Relaxed structures from a DFT study of interstitial Li at the intrinsic stacking fault on (111) in GaP (F-43m)

They can include metastable forms, forms that only their symmetry keeps from distorting, and reference structures, such as a clean host or a free molecule. Many lattices were held, and may come from another functional. Learned potentials proposed many of the starting structures, and made any amorphous part.

A periodic cell with the fault and a point defect at one site (96 Ga, 1 Li and 96 P atoms, charge +1), relaxed in r2SCAN:
193
Lattice="11.5961 -6.695 0 0 13.3901 0 0 0 25.2799" pbc="T T T"
P 5.799 -3.347 2.349
P 9.664 -3.346 2.347
P 0 0.001 2.348
P 3.864 0.002 2.345
P 7.732 0.001 2.348
P 1.933 3.349 2.347
P 5.797 3.349 2.349
P 9.663 3.35 2.348
P 0 6.695 2.345
P 3.865 6.696 2.348
P 7.732 6.697 2.345
P 1.933 10.045 2.348
Ga 7.732 -4.463 3.131
Ga 1.934 -1.113 3.13
Ga 5.797 -1.113 3.126
Ga 9.665 -1.115 3.131
Ga 0 2.233 3.127
Ga 3.864 2.232 3.131
Ga 7.731 2.233 3.131
Ga 1.932 5.58 3.13
Ga 5.8 5.582 3.127
Ga 9.663 5.582 3.131
Ga 0 8.926 3.126
Ga 3.865 8.928 3.131
P 7.733 -4.463 5.504
P 1.934 -1.112 5.504
P 5.792 -1.11 5.496
P 9.666 -1.114 5.504
P 0 2.234 5.501
P 3.864 2.232 5.504
P 7.731 2.234 5.502
P 1.93 5.581 5.504
P 5.805 5.585 5.496
P 9.663 5.583 5.504
P 0 8.921 5.496
P 3.866 8.929 5.502
Ga 9.668 -5.574 6.286
Ga 3.865 -2.231 6.286
Ga 7.725 -2.226 6.263
Ga 1.929 1.12 6.286
Ga 5.799 1.119 6.286
Ga 9.662 1.118 6.286
Ga 0 4.46 6.286
Ga 3.871 4.469 6.263
Ga 7.732 4.464 6.286
Ga 1.935 7.813 6.285
Ga 5.798 7.814 6.286
Ga 0.001 11.153 6.262
P 7.684 -2.204 8.636
P 3.911 4.491 8.636
P -0.001 11.103 8.635
P 9.672 -5.575 8.671
P 3.858 -2.228 8.656
P 1.923 1.12 8.671
P 5.791 1.122 8.656
P 9.662 1.107 8.656
P -0.001 4.454 8.671
P 7.737 4.467 8.656
P 1.933 7.803 8.656
P 5.805 7.816 8.656
Ga 9.583 -3.302 9.411
Ga 2.013 3.393 9.411
Ga 0 13.293 9.411
Ga 3.866 0 9.459
Ga 7.723 0.017 9.456
Ga 5.815 3.346 9.457
Ga 9.651 3.332 9.456
Ga 0 6.696 9.459
Ga 3.872 6.713 9.456
Ga 7.73 6.695 9.459
Ga 1.944 10.028 9.456
Ga 5.78 10.041 9.457
Li 0 2.224 10.7
P 9.649 -3.342 11.834
P 3.875 -0.008 11.833
P 7.731 0.003 11.832
P 11.595 0.011 11.834
P 5.8 3.342 11.832
P 9.656 3.344 11.832
P 1.945 3.352 11.834
P 3.862 6.698 11.831
P 7.719 6.687 11.833
P 11.595 6.675 11.835
P 1.937 10.039 11.831
P 5.794 10.036 11.832
Ga 7.698 -2.216 12.646
Ga 5.799 1.114 12.643
Ga 9.66 1.116 12.643
Ga 11.595 4.423 12.647
Ga 3.895 4.48 12.647
Ga 7.728 4.459 12.643
Ga 1.934 7.811 12.642
Ga 5.794 7.809 12.643
Ga 3.866 11.153 12.642
Ga 11.595 -2.198 12.657
Ga 1.961 1.095 12.659
Ga 9.632 7.79 12.659
P 7.73 -2.233 15.012
P 1.933 1.113 15.019
P 5.798 1.114 15.012
P 9.663 1.114 15.013
P 0 4.462 15.018
P 3.866 4.462 15.012
P 7.73 4.461 15.013
P 1.933 7.809 15.012
P 5.797 7.809 15.012
P 9.662 7.808 15.019
P -0.001 11.154 15.013
P 3.865 11.156 15.012
Ga 9.66 -3.348 15.808
Ga 3.871 -0.005 15.81
Ga 7.731 0.001 15.809
Ga 1.935 3.347 15.808
Ga 5.799 3.344 15.807
Ga 9.66 3.344 15.809
Ga 0 6.698 15.809
Ga 3.865 6.696 15.809
Ga 7.725 6.69 15.81
Ga 1.935 10.039 15.809
Ga 5.797 10.04 15.807
Ga -0.001 13.385 15.807
P 5.798 -3.349 18.168
P 9.663 -3.349 18.167
P 3.866 -0.002 18.169
P 7.73 -0.002 18.168
P 1.933 3.346 18.167
P 5.798 3.346 18.168
P 9.664 3.345 18.168
P 0 6.693 18.169
P 3.866 6.693 18.168
P 7.731 6.693 18.169
P 1.933 10.04 18.168
P 0 13.387 18.167
Ga 5.798 -1.118 18.958
Ga 9.663 -1.117 18.958
Ga 0 2.229 18.954
Ga 3.866 2.23 18.957
Ga 7.731 2.23 18.957
Ga 1.934 5.578 18.957
Ga 5.798 5.577 18.958
Ga 9.663 5.576 18.958
Ga 0 8.925 18.958
Ga 3.866 8.925 18.957
Ga 7.73 8.925 18.958
Ga 1.934 12.272 18.957
P 5.798 -1.118 21.321
P 9.663 -1.118 21.321
P 0 2.229 21.318
P 3.865 2.23 21.321
P 7.73 2.23 21.321
P 1.933 5.577 21.321
P 5.798 5.577 21.321
P 9.664 5.577 21.321
P 0 8.924 21.321
P 3.865 8.925 21.32
P 7.731 8.925 21.321
P 1.932 12.272 21.321
Ga 7.731 -2.234 22.108
Ga 1.932 1.114 22.107
Ga 5.798 1.114 22.108
Ga 9.663 1.114 22.108
Ga 0 4.46 22.107
Ga 3.865 4.461 22.108
Ga 7.731 4.461 22.108
Ga 1.933 7.809 22.108
Ga 5.798 7.809 22.108
Ga 9.663 7.809 22.107
Ga 0 11.156 22.108
Ga 3.865 11.156 22.108
P 9.664 -5.579 24.473
P 3.865 -2.232 24.474
P 7.73 -2.232 24.474
P 1.932 1.116 24.473
P 5.798 1.116 24.474
P 9.663 1.116 24.474
P 0 4.462 24.472
P 3.865 4.463 24.474
P 7.73 4.463 24.474
P 1.932 7.811 24.474
P 5.798 7.811 24.474
P 0 11.158 24.474
Ga 5.798 -3.348 25.259
Ga 9.663 -3.348 25.258
Ga 0 0 25.259
Ga 3.865 0 25.256
Ga 7.731 0 25.259
Ga 1.933 3.347 25.257
Ga 5.798 3.347 25.259
Ga 9.663 3.348 25.259
Ga 0 6.694 25.256
Ga 3.865 6.695 25.258
Ga 7.731 6.696 25.256
Ga 1.933 10.043 25.259

A periodic cell with the fault and a point defect at one site (96 Ga, 1 Li and 96 P atoms, charge +1), relaxed in r2SCAN:
193
Lattice="11.5961 -6.695 0 0 13.3901 0 0 0 25.2799" pbc="T T T"
P 11.594 -6.695 2.341
P 5.797 -3.347 2.347
P 9.656 -3.342 2.341
P 3.867 0 2.341
P 7.731 0.002 2.347
P 9.664 3.348 2.346
P 1.933 3.35 2.341
P 5.805 3.353 2.34
P -0.001 6.696 2.347
P 3.866 6.695 2.346
P 7.73 6.697 2.346
P 1.933 10.035 2.341
Ga 7.73 -4.463 3.13
Ga 11.588 -4.458 3.107
Ga 5.8 -1.115 3.127
Ga 9.662 -1.113 3.13
Ga 3.874 2.237 3.107
Ga 7.733 2.233 3.13
Ga 11.595 2.232 3.13
Ga 1.933 5.581 3.128
Ga 5.799 5.581 3.129
Ga 9.662 5.58 3.127
Ga 3.866 8.926 3.13
Ga 1.933 12.266 3.107
P 7.729 -4.462 5.501
P 11.578 -4.452 5.476
P 5.802 -1.117 5.499
P 9.662 -1.113 5.501
P 3.885 2.244 5.476
P 7.734 2.234 5.5
P 1.933 5.584 5.499
P 5.801 5.582 5.5
P 9.66 5.578 5.498
P 0 8.925 5.501
P 3.867 8.924 5.5
P 1.933 12.254 5.476
Ga 1.934 1.117 6.136
Ga 3.873 -2.234 6.275
Ga 7.734 -2.232 6.288
Ga 5.805 1.113 6.276
Ga 9.664 1.117 6.289
Ga 0.001 4.472 6.275
Ga 3.866 4.472 6.276
Ga 7.729 4.463 6.289
Ga 11.59 4.461 6.276
Ga 1.934 7.815 6.288
Ga 5.799 7.811 6.289
Ga 9.658 7.808 6.276
P 1.934 1.117 8.506
P 11.581 -2.219 8.65
P 3.868 11.139 8.65
P 7.732 -2.232 8.657
P 5.816 1.123 8.651
P 9.664 1.117 8.658
P 11.595 4.447 8.65
P 3.881 4.475 8.65
P 7.73 4.463 8.657
P 1.933 7.812 8.657
P 5.799 7.811 8.658
P 9.648 7.818 8.65
Ga 3.905 -0.023 9.387
Ga 1.933 3.394 9.387
Ga 11.562 6.675 9.388
Ga 5.808 -3.353 9.458
Ga 9.659 -3.345 9.458
Ga 7.74 -0.005 9.457
Ga 9.656 3.344 9.457
Ga 5.803 3.35 9.46
Ga 0 6.706 9.458
Ga 3.866 6.705 9.457
Ga 7.724 6.69 9.458
Ga 1.933 10.038 9.458
Li 1.944 1.122 10.711
P 5.794 -3.345 11.834
P 9.658 -3.345 11.833
P 7.727 0.001 11.833
P 5.803 3.35 11.834
P 9.667 3.351 11.833
P 0.001 6.69 11.834
P 3.864 6.69 11.833
P 7.736 6.696 11.833
P 1.932 10.036 11.833
P 0.033 0.019 11.854
P 3.836 0.016 11.854
P 1.933 3.314 11.855
Ga 9.662 -5.571 12.633
Ga 7.725 -2.229 12.637
Ga 11.587 -2.235 12.633
Ga 5.8 1.123 12.633
Ga 9.663 1.115 12.635
Ga 3.873 4.461 12.633
Ga 7.736 4.466 12.637
Ga 1.933 7.804 12.637
Ga 5.798 7.81 12.636
Ga 0.006 11.153 12.633
Ga 3.858 11.151 12.633
Ga 1.933 1.116 12.958
P 7.731 -2.234 15.009
P 11.594 -2.233 15.01
P 5.799 1.114 15.01
P 9.663 1.114 15.008
P 3.865 4.464 15.01
P 7.728 4.461 15.009
P 11.594 4.461 15.009
P 1.931 7.811 15.009
P 5.797 7.81 15.009
P 9.661 7.809 15.009
P 3.864 11.156 15.009
P 1.932 1.115 15.227
Ga 9.661 -3.349 15.809
Ga 7.734 -0.004 15.804
Ga 5.797 3.347 15.807
Ga 9.658 3.343 15.804
Ga -0.001 6.697 15.804
Ga 3.864 6.699 15.804
Ga 7.725 6.692 15.804
Ga 1.931 10.041 15.808
Ga 5.8 10.04 15.804
Ga 3.913 -0.03 15.858
Ga 1.931 3.402 15.857
Ga 11.547 6.666 15.857
P 9.66 -3.348 18.169
P 3.876 -0.009 18.205
P 7.731 -0.002 18.167
P 5.797 3.347 18.168
P 9.661 3.346 18.167
P 1.931 3.361 18.205
P -0.001 6.695 18.166
P 3.864 6.696 18.166
P 7.728 6.693 18.167
P 11.582 6.687 18.205
P 1.931 10.04 18.168
P 5.797 10.041 18.167
Ga 11.588 -4.461 18.968
Ga 5.811 -1.124 18.974
Ga 9.663 -1.116 18.957
Ga 3.87 2.234 18.967
Ga 7.73 2.229 18.956
Ga 11.592 2.23 18.957
Ga 1.932 5.594 18.974
Ga 5.795 5.58 18.956
Ga 9.648 5.57 18.975
Ga 3.865 8.926 18.957
Ga 7.728 8.924 18.957
Ga 1.931 12.265 18.968
P 11.592 -4.463 21.328
P 5.802 -1.12 21.332
P 9.662 -1.116 21.321
P 3.865 2.232 21.328
P 7.729 2.231 21.32
P 11.594 2.231 21.32
P 1.931 5.585 21.332
P 5.795 5.579 21.32
P 9.656 5.576 21.332
P 3.864 8.927 21.32
P 7.728 8.926 21.321
P 1.93 12.272 21.328
Ga 7.734 -2.234 22.113
Ga 11.593 -2.229 22.11
Ga 1.931 1.116 22.109
Ga 5.799 1.114 22.11
Ga 9.661 1.116 22.108
Ga 3.864 4.466 22.11
Ga 7.725 4.461 22.112
Ga 11.592 4.46 22.11
Ga 1.931 7.816 22.112
Ga 5.796 7.81 22.108
Ga 9.658 7.811 22.111
Ga 3.865 11.156 22.111
P 9.661 -5.578 24.475
P 7.73 -2.231 24.476
P 11.594 -2.23 24.475
P 1.932 1.116 24.474
P 5.799 1.116 24.475
P 9.663 1.116 24.473
P 3.865 4.464 24.474
P 7.73 4.464 24.474
P 1.932 7.811 24.475
P 5.797 7.811 24.473
P -0.001 11.157 24.474
P 3.865 11.157 24.475
Ga 11.594 -6.695 25.253
Ga 5.798 -3.348 25.259
Ga 9.661 -3.346 25.256
Ga 3.866 -0.001 25.254
Ga 7.732 0 25.259
Ga 1.932 3.349 25.254
Ga 5.799 3.348 25.254
Ga 9.663 3.347 25.258
Ga -0.001 6.696 25.259
Ga 3.865 6.695 25.258
Ga 7.729 6.695 25.258
Ga 1.932 10.041 25.256

A periodic cell with the fault and a point defect at one site (96 Ga, 1 Li and 96 P atoms, charge +1), relaxed in r2SCAN:
193
Lattice="11.5961 -6.695 0 0 13.3901 0 0 0 25.2799" pbc="T T T"
Ga 3.865 -0.049 0.028
Ga 7.773 -0.026 0.01
Ga 11.595 0.004 -0.001
Ga 1.89 3.372 0.028
Ga 5.842 3.373 0.027
Ga 3.864 6.743 0.01
Ga 11.553 6.67 0.011
Ga 5.801 10.039 -0.001
P 9.661 -3.347 2.357
P 0 0 2.365
P 3.865 -0.003 2.375
P 7.73 0 2.365
P 11.594 0.001 2.359
P 1.93 3.349 2.375
P 5.801 3.349 2.374
P 9.666 3.348 2.358
P 3.865 6.695 2.365
P 7.733 6.697 2.358
P 1.932 10.04 2.358
P 5.798 10.04 2.359
Ga 7.731 -4.463 3.154
Ga 11.587 -4.463 3.156
Ga 5.802 -1.123 3.157
Ga 9.666 -1.118 3.155
Ga 3.866 2.232 3.156
Ga 7.739 2.232 3.157
Ga 1.929 5.586 3.157
Ga 5.803 5.587 3.156
Ga 9.661 5.577 3.154
Ga 0 8.927 3.154
Ga 3.865 8.93 3.155
Ga 1.928 12.266 3.156
P 7.73 -4.464 5.514
P 11.594 -4.464 5.516
P 5.798 -1.117 5.516
P 9.663 -1.116 5.515
P 3.865 2.231 5.516
P 7.731 2.231 5.516
P 1.932 5.58 5.517
P 5.798 5.58 5.516
P 9.663 5.579 5.515
P -0.001 8.926 5.514
P 3.865 8.926 5.515
P 1.931 12.273 5.516
Ga 7.731 -2.233 6.305
Ga 11.595 -2.232 6.304
Ga 1.931 1.115 6.303
Ga 5.799 1.115 6.304
Ga 9.664 1.115 6.305
Ga 3.865 4.465 6.304
Ga 7.731 4.464 6.304
Ga 11.594 4.462 6.305
Ga 1.932 7.812 6.305
Ga 5.798 7.812 6.305
Ga 9.661 7.81 6.305
Ga 3.864 11.158 6.304
P 9.663 -5.58 8.666
P 3.865 -2.232 8.666
P 7.73 -2.233 8.666
P 1.932 1.115 8.665
P 5.798 1.115 8.665
P 9.663 1.115 8.666
P 0 4.463 8.665
P 3.865 4.463 8.665
P 7.73 4.463 8.666
P 1.932 7.81 8.666
P 5.798 7.81 8.666
P 0 11.158 8.666
Ga 5.798 -3.348 9.458
Ga 9.663 -3.348 9.457
Ga -0.001 -0.001 9.457
Ga 3.865 -0.001 9.457
Ga 7.73 -0.001 9.457
Ga 1.932 3.347 9.457
Ga 5.798 3.347 9.457
Ga 9.663 3.347 9.457
Ga 0 6.695 9.457
Ga 3.865 6.695 9.457
Ga 7.73 6.694 9.458
Ga 1.932 10.042 9.458
P 9.662 -3.348 11.833
P 3.864 -0.001 11.833
P 7.729 -0.001 11.832
P 11.594 -0.001 11.833
P 1.931 3.347 11.833
P 5.796 3.347 11.833
P 9.662 3.347 11.833
P 3.864 6.694 11.832
P 7.729 6.695 11.833
P 11.595 6.695 11.833
P 1.931 10.042 11.833
P 5.796 10.042 11.833
Ga 7.729 -2.232 12.624
Ga 11.594 -2.232 12.624
Ga 1.931 1.115 12.624
Ga 5.796 1.115 12.624
Ga 9.662 1.115 12.624
Ga 3.864 4.463 12.624
Ga 7.729 4.463 12.624
Ga 11.594 4.463 12.624
Ga 1.931 7.81 12.624
Ga 5.796 7.81 12.624
Ga 9.662 7.81 12.624
Ga 3.864 11.158 12.624
P 9.662 -5.579 15.002
P 7.729 -2.232 15.002
P 11.594 -2.231 15.002
P 1.931 1.115 15.003
P 5.797 1.115 15.003
P 9.662 1.116 15.002
P 3.864 4.463 15.003
P 7.73 4.464 15.003
P 1.931 7.81 15.002
P 5.797 7.811 15.002
P -0.001 11.158 15.002
P 3.864 11.157 15.003
Ga 5.798 -3.348 15.787
Ga 9.662 -3.348 15.786
Ga 3.864 -0.001 15.784
Ga 7.731 -0.001 15.786
Ga 1.931 3.348 15.784
Ga 5.798 3.348 15.784
Ga 9.663 3.347 15.786
Ga -0.001 6.696 15.787
Ga 3.864 6.696 15.786
Ga 7.73 6.696 15.786
Ga 11.594 6.694 15.787
Ga 1.932 10.041 15.786
P 5.798 -3.349 18.157
P 9.661 -3.347 18.156
P 3.865 -0.009 18.157
P 7.734 -0.001 18.157
P 11.595 0.001 18.157
P 9.666 3.348 18.156
P 1.926 3.352 18.156
P 5.805 3.352 18.157
P 3.866 6.698 18.157
P 7.733 6.696 18.156
P 11.594 6.694 18.157
P 1.932 10.04 18.156
Ga 7.73 -4.463 18.943
Ga 11.59 -4.465 18.936
Ga 5.804 -1.119 18.937
Ga 9.666 -1.117 18.942
Ga 3.865 2.231 18.889
Ga 7.737 2.23 18.937
Ga 1.933 5.586 18.936
Ga 5.799 5.586 18.936
Ga 9.662 5.578 18.942
Ga 0 8.927 18.942
Ga 3.865 8.929 18.942
Ga 1.928 12.269 18.936
P 7.731 -4.463 21.314
P 11.581 -4.458 21.309
P 5.801 -1.132 21.309
P 9.665 -1.117 21.314
P 3.866 2.232 21.286
P 7.747 2.237 21.31
P 1.921 5.59 21.31
P 5.811 5.59 21.31
P 9.663 5.579 21.314
P 0 8.927 21.314
P 3.866 8.928 21.314
P 1.93 12.258 21.309
Ga 7.74 -2.236 22.105
Ga 11.594 -2.23 22.106
Ga 1.888 1.091 22.07
Ga 5.843 1.091 22.071
Ga 9.673 1.111 22.106
Ga 3.866 4.514 22.071
Ga 7.735 4.466 22.106
Ga 11.588 4.459 22.105
Ga 1.933 7.821 22.105
Ga 5.798 7.821 22.106
Ga 9.655 7.806 22.105
Ga 3.866 11.155 22.107
Li 3.866 2.225 23.685
P 9.659 -5.575 24.473
P 7.729 -2.239 24.473
P 11.583 -2.224 24.474
P 1.907 1.101 24.487
P 5.823 1.102 24.487
P 9.668 1.119 24.474
P 3.866 4.491 24.486
P 7.746 4.472 24.473
P 1.926 7.812 24.473
P 5.803 7.812 24.474
P 3.865 11.142 24.474
P 0.002 11.152 24.473
Ga 9.659 -3.349 25.277
Ga 9.669 3.346 25.277
Ga 7.731 6.7 25.277
Ga 1.929 10.039 25.277

A periodic cell with the fault and a point defect at one site (96 Ga, 1 Li and 96 P atoms, charge +1), relaxed in r2SCAN:
193
Lattice="11.5961 -6.695 0 0 13.3901 0 0 0 25.2799" pbc="T T T"
Ga 5.801 -3.348 -0.002
Ga 5.795 3.347 -0.002
Ga 0 6.7 -0.002
Ga 0 0.001 0.123
P 5.797 -3.345 2.358
P 9.66 -3.347 2.354
P 0 0.002 2.433
P 3.866 0.004 2.353
P 7.73 0.002 2.357
P 1.935 3.348 2.354
P 5.798 3.349 2.358
P 9.665 3.347 2.354
P 0 6.696 2.358
P 3.865 6.697 2.357
P 7.73 6.699 2.353
P 1.93 10.042 2.353
Ga 5.799 -1.114 3.148
Ga 9.663 -1.113 3.148
Ga 7.73 2.233 3.149
Ga 1.933 5.582 3.148
Ga 5.796 5.581 3.148
Ga 3.866 8.928 3.148
Ga 7.728 -4.461 3.151
Ga 1.955 -1.127 3.165
Ga 3.867 2.234 3.151
Ga 0 2.259 3.166
Ga 9.641 5.568 3.165
Ga 0 8.926 3.151
P 7.729 -4.462 5.512
P 1.936 -1.117 5.522
P 5.797 -1.114 5.511
P 9.663 -1.115 5.511
P 0 2.237 5.523
P 3.866 2.233 5.512
P 7.731 2.233 5.511
P 1.932 5.58 5.511
P 5.798 5.581 5.511
P 9.659 5.578 5.523
P 0 8.927 5.513
P 3.865 8.928 5.511
Ga 9.66 -5.576 6.304
Ga 3.87 -2.233 6.307
Ga 7.73 -2.229 6.301
Ga 1.935 1.119 6.304
Ga 5.799 1.116 6.301
Ga 9.662 1.117 6.301
Ga 0 4.47 6.307
Ga 3.865 4.466 6.301
Ga 7.726 4.462 6.307
Ga 1.933 7.811 6.301
Ga 5.797 7.811 6.301
Ga 0 11.156 6.304
P 9.663 -5.579 8.666
P 3.867 -2.233 8.668
P 7.73 -2.231 8.664
P 1.933 1.116 8.665
P 5.798 1.116 8.664
P 9.663 1.116 8.664
P 0 4.465 8.668
P 3.865 4.464 8.664
P 7.729 4.463 8.668
P 1.933 7.81 8.664
P 5.797 7.811 8.664
P 0 11.158 8.665
Ga 5.799 -3.348 9.458
Ga 9.663 -3.347 9.456
Ga 0 0 9.456
Ga 3.866 0 9.456
Ga 7.731 0 9.457
Ga 1.933 3.348 9.456
Ga 5.797 3.347 9.458
Ga 9.663 3.347 9.456
Ga 0 6.697 9.458
Ga 3.865 6.695 9.457
Ga 7.73 6.696 9.456
Ga 1.932 10.042 9.456
P 5.798 -3.348 11.835
P 9.662 -3.347 11.832
P -0.001 0 11.832
P 3.865 0.001 11.832
P 7.73 0 11.834
P 1.933 3.348 11.832
P 5.797 3.347 11.835
P 9.663 3.347 11.832
P -0.001 6.696 11.835
P 3.864 6.695 11.834
P 7.73 6.696 11.832
P 1.932 10.042 11.832
Ga 9.662 -5.579 12.623
Ga 3.864 -2.231 12.622
Ga 7.73 -2.231 12.626
Ga 1.932 1.116 12.623
Ga 5.797 1.115 12.626
Ga 9.662 1.116 12.626
Ga -0.001 4.463 12.622
Ga 3.864 4.464 12.626
Ga 7.731 4.464 12.621
Ga 1.932 7.811 12.626
Ga 5.797 7.81 12.626
Ga -0.001 11.159 12.623
P 9.663 -5.579 15.003
P 3.863 -2.23 15
P 7.731 -2.232 15.005
P 1.933 1.116 15.003
P 5.797 1.116 15.005
P 9.663 1.116 15.005
P 0 4.462 15
P 3.865 4.463 15.005
P 7.732 4.464 15
P 1.933 7.812 15.005
P 5.798 7.811 15.005
P 0 11.159 15.002
Ga 5.795 -3.346 15.783
Ga 9.665 -3.347 15.787
Ga 0 0.001 15.782
Ga 3.864 -0.001 15.787
Ga 7.731 0 15.789
Ga 1.931 3.347 15.787
Ga 5.801 3.349 15.783
Ga 9.663 3.349 15.786
Ga 0 6.692 15.783
Ga 3.865 6.695 15.789
Ga 7.732 6.694 15.787
Ga 1.933 10.045 15.787
P 5.789 -3.342 18.152
P 9.665 -3.347 18.16
P 0 0.001 18.154
P 3.864 -0.002 18.159
P 7.731 0 18.16
P 1.93 3.348 18.159
P 9.662 3.35 18.159
P 5.807 3.353 18.152
P 0 6.685 18.152
P 3.865 6.695 18.159
P 7.732 6.693 18.159
P 1.934 10.045 18.159
Ga 7.723 -4.458 18.913
Ga 1.928 -1.113 18.94
Ga 5.799 -1.113 18.944
Ga 9.661 -1.115 18.944
Ga 0 2.227 18.94
Ga 3.873 2.237 18.913
Ga 7.732 2.23 18.944
Ga 1.935 5.58 18.944
Ga 5.797 5.582 18.944
Ga 9.668 5.582 18.939
Ga 0 8.919 18.913
Ga 3.864 8.925 18.944
P 7.664 -4.424 21.288
P 1.924 -1.11 21.324
P 5.788 -1.107 21.315
P 9.661 -1.128 21.315
P 0 2.222 21.324
P 7.742 2.237 21.315
P 3.932 2.271 21.288
P 1.934 5.567 21.315
P 5.808 5.588 21.315
P 9.672 5.585 21.324
P 0 8.851 21.288
P 3.853 8.932 21.315
Ga 9.549 -5.512 22.063
Ga 3.866 -2.232 22.12
Ga 7.719 -2.207 22.118
Ga 5.825 1.115 22.118
Ga 9.649 1.095 22.118
Ga 2.047 1.183 22.063
Ga 0 4.465 22.12
Ga 3.877 4.488 22.118
Ga 7.73 4.463 22.12
Ga 1.948 7.789 22.118
Ga 5.772 7.81 22.118
Ga 0 11.027 22.062
Li -0.001 0 22.885
P 9.67 -5.582 24.469
P 3.869 -2.233 24.48
P 7.731 -2.232 24.48
P 1.925 1.113 24.469
P 5.797 1.118 24.48
P 9.664 1.118 24.48
P 0 4.469 24.48
P 3.865 4.463 24.48
P 7.726 4.462 24.48
P 1.931 7.813 24.48
P 5.799 7.813 24.48
P 0 11.168 24.469
Ga 9.667 -3.339 25.271
Ga 3.87 -0.006 25.271
Ga 7.731 0.002 25.276
Ga 9.655 3.349 25.271
Ga 1.928 3.356 25.271
Ga 3.865 6.697 25.277
Ga 7.726 6.689 25.271
Ga 1.941 10.044 25.271
